Relaxed crystal structures

PSeBr (P21/c), relaxed in r2SCAN+D4:
{"group": "P2_1/c", "cell": {"a": 8.609, "b": 4.42, "c": 12.094, "beta": 132.05}, "sites": [["P", "4e", 0.2122, 0.3027, 0.3676], ["Se", "4e", 0.0883, 0.5486, 0.6875], ["Br", "4e", 0.3397, 0.0358, 0.576]]}

SbSeBr (Pnma), relaxed in r2SCAN+D4:
{"group": "Pnma", "cell": {"a": 8.482, "b": 4.022, "c": 10.326}, "sites": [["Sb", "4c", 0.1139, 0.25, 0.1358], ["Se", "4c", 0.8256, 0.25, 0.0437], ["Br", "4c", 0.5223, 0.25, 0.8141]]}

SiBr2 (Cmcm), relaxed in r2SCAN+D4:
{"group": "Cmcm", "cell": {"a": 13.878, "b": 7.254, "c": 3.996}, "sites": [["Si", "4c", 0, 0.0871, 0.25], ["Br", "8g", 0.1318, 0.2594, 0.25]]}

SiBrCl (P21/m), relaxed in r2SCAN+D4:
{"group": "P2_1/m", "cell": {"a": 7.018, "b": 3.974, "c": 7.824, "beta": 123.25}, "sites": [["Si", "2e", 0.0811, 0.25, -0.0138], ["Br", "2e", 0.4477, 0.25, 0.2316], ["Cl", "2e", 0.0354, 0.25, 0.7035]]}

SiHBr (P21/m), relaxed in r2SCAN+D4:
{"group": "P2_1/m", "cell": {"a": 4.891, "b": 3.937, "c": 7.781, "beta": 102.28}, "sites": [["Si", "2e", 0.9532, 0.25, 0.0712], ["Br", "2e", 0.2236, 0.25, 0.3409], ["H", "2e", 0.6564, 0.25, 0.0876]]}

SiHBr (C2/m), relaxed in r2SCAN+D4:
{"group": "C2/m", "cell": {"a": 11.171, "b": 3.95, "c": 6.104, "beta": 100.09}, "sites": [["Si", "4i", 0.2397, 0, 0.8936], ["Br", "4i", 0.3895, 0, 0.6927], ["H", "4i", 0.122, 0, 0.7381]]}

SiHBr (C2/m), relaxed in r2SCAN+rVV10:
{"group": "C2/m", "cell": {"a": 11.045, "b": 3.948, "c": 6.041, "beta": 101.1}, "sites": [["Si", "4i", 0.2389, 0, 0.8921], ["Br", "4i", 0.39, 0, 0.6915], ["H", "4i", 0.1189, 0, 0.7323]]}

AsSBr (Ama2), relaxed in r2SCAN+D4:
{"group": "Ama2", "cell": {"a": 6.527, "b": 11.575, "c": 4.882}, "sites": [["S", "4a", 0, 0, 0], ["As", "4b", 0.25, 0.0077, 0.3185], ["Br", "4b", 0.25, 0.2065, 0.4346]]}

SiHBr (Pmmn), relaxed in r2SCAN+D4:
{"group": "Pmmn", "origin": 2, "cell": {"a": 12.195, "b": 3.94, "c": 5.957}, "sites": [["Si", "2a", 0.25, 0.25, 1.07], ["Si", "2b", 0.25, 0.75, 0.8561], ["Br", "4f", 0.1002, 0.25, 0.2857], ["H", "4f", 0.8495, 0.25, 0.2869]]}

BSeBr (Cc), relaxed in r2SCAN+D4:
{"group": "Cc", "cell": {"a": 8.393, "b": 7.38, "c": 5.804, "beta": 119.71}, "sites": [["Se", "4a", 0, 0.1287, 0], ["B", "4a", -0.0039, 0.1002, 0.3341], ["Br", "4a", -0.0099, 0.3356, 0.4686]]}

BSeBr (P21/c), relaxed in r2SCAN+D4:
{"group": "P2_1/c", "cell": {"a": 7.478, "b": 5.803, "c": 8.166, "beta": 117.79}, "sites": [["Se", "4e", 0.8678, 0.8232, 0.2392], ["B", "4e", 0.8972, 0.1601, 0.2422], ["Br", "4e", 0.6559, 0.2983, 0.2233]]}

BSeBr (P21), relaxed in r2SCAN+D4:
{"group": "P2_1", "cell": {"a": 4.141, "b": 5.788, "c": 6.579, "beta": 94.35}, "sites": [["Se", "2a", 0.1092, 0, 0.1321], ["B", "2a", 0.0888, 0.3378, 0.1032], ["Br", "2a", 0.2952, 0.4755, 0.3436]]}

BSeBr (Cc), relaxed in r2SCAN+rVV10:
{"group": "Cc", "cell": {"a": 8.273, "b": 7.318, "c": 5.801, "beta": 120.04}, "sites": [["Se", "4a", 0, 0.1302, 0], ["B", "4a", -0.0044, 0.1009, 0.334], ["Br", "4a", -0.0107, 0.3382, 0.4691]]}

BSeBr (Pm), relaxed in r2SCAN+rVV10:
{"group": "Pm", "cell": {"a": 4.091, "b": 6.375, "c": 6.423, "beta": 109.45}, "sites": [["Se", "2c", 0, 0.2497, 0], ["B", "1a", 0.086, 0, 0.1883], ["Br", "1a", 0.296, 0, 0.4987], ["B", "1b", 0.9937, 0.5, 0.1752], ["Br", "1b", 0.9032, 0.5, 0.4459]]}

BSBr (Cc), relaxed in r2SCAN+D4:
{"group": "Cc", "cell": {"a": 8.219, "b": 7.377, "c": 5.474, "beta": 118.81}, "sites": [["S", "4a", 0, 0.1147, 0], ["B", "4a", -0.0036, 0.0956, 0.3305], ["Br", "4a", -0.01, 0.3345, 0.4638]]}

BSeBr (Pnma), relaxed in r2SCAN+rVV10:
{"group": "Pnma", "cell": {"a": 5.805, "b": 7.267, "c": 7.319}, "sites": [["Se", "4c", 0.5892, 0.25, 0.3804], ["B", "4c", 0.9261, 0.25, 0.3505], ["Br", "4c", 0.0662, 0.25, 0.5879]]}

BSeBr (Pnma), relaxed in r2SCAN+D4:
{"group": "Pnma", "cell": {"a": 5.81, "b": 7.153, "c": 7.374}, "sites": [["Se", "4c", 0.9378, 0.25, 0.3782], ["B", "4c", 0.2746, 0.25, 0.3508], ["Br", "4c", 0.4123, 0.25, 0.5865]]}

BSeBr (P21/c), relaxed in r2SCAN+rVV10:
{"group": "P2_1/c", "cell": {"a": 7.341, "b": 5.801, "c": 8.054, "beta": 118.21}, "sites": [["Se", "4e", 0.8648, 0.6921, 0.2406], ["B", "4e", 0.8969, 0.0294, 0.2438], ["Br", "4e", 0.6559, 0.171, 0.2329]]}
